Relaxed surfaces of LiTaMgZrN4 (C2)

Miller indices refer to the conventional cell with roughly a = 6.2 Å, b = 6.2 Å, c = 5.5 Å, beta = 124.0°. A slab's termination, or an adsorbate's site, needn't be the most stable one. Unless it was free, the lattice is the bulk crystal's, which may come from another functional.

A (22-1) slab (5 Li, 5 Mg, 20 N, 5 Ta and 5 Zr atoms), relaxed in r2SCAN with the first 8 atoms held:
40
Lattice="4.3357 0 0 -0.0537 9.245 0 0 0 23.8508" pbc="T T F"
Ta 2.219 9.233 11.836
Mg 4.313 2.299 11.95
Li 2.134 4.61 11.947
N 2.135 2.058 11.963
N 4.283 4.687 12.015
Zr 4.285 6.921 11.951
N 2.104 7.162 11.961
N 4.208 9.155 11.966
Mg 4.297 2.309 7.616
N 2.071 7.186 7.6
N 4.181 9.182 7.577
N 2.102 2.01 7.669
Li 2.107 4.559 7.697
Zr 4.275 6.815 7.659
N 4.259 4.732 7.77
Ta 2.237 9.237 7.841
N 4.275 6.753 9.75
N 2.176 0.037 9.791
Zr 2.128 2.382 9.784
N 4.294 2.558 9.818
N 2.077 4.542 9.828
Ta 0.016 4.594 9.804
Mg 2.111 6.822 9.788
Li -0.046 9.144 9.792
N 2.164 0.031 14.076
Zr 2.137 2.357 14.137
N 4.298 2.547 14.097
N 2.078 4.535 14.125
Mg 2.114 6.849 14.119
Li -0.053 9.152 14.081
Ta 0.034 4.59 14.209
N 4.276 6.756 14.152
Ta 2.2 9.219 15.998
N 2.113 1.988 16.24
Li 2.117 4.572 16.25
N 4.266 4.757 16.182
Mg 4.304 2.202 16.299
Zr 4.279 6.867 16.26
N 2.079 7.181 16.306
N 4.199 9.164 16.284

A (001) slab (3 Li, 3 Mg, 12 N, 3 Ta and 3 Zr atoms), relaxed in r2SCAN with the first 8 atoms held:
24
Lattice="4.3357 0 0 -0.0071 4.3356 0 0 0 26.8738" pbc="T T F"
N 2.171 2.139 12.122
Zr 4.326 2.148 12.363
Mg 2.153 4.317 12.363
N -0.005 4.302 12.604
N 4.327 2.07 14.597
Ta 4.2 0.082 14.674
Li 2.141 2.138 14.674
N 2.205 4.287 14.751
N 0.019 4.311 7.464
Mg 0.016 2.145 7.783
Zr 2.207 4.319 7.795
N 2.19 2.145 7.997
Li 0.003 4.315 9.946
N 2.194 4.273 9.936
Ta 2.042 2.213 10.045
N 0.077 2.127 10.135
N 4.315 4.268 16.736
Mg 4.303 2.109 17.032
Zr 2.141 4.266 17.005
N 2.116 2.102 17.271
Ta 1.984 2.15 19.229
N 2.188 4.218 19.183
N 0.097 2.081 19.41
Li 4.319 4.262 19.424
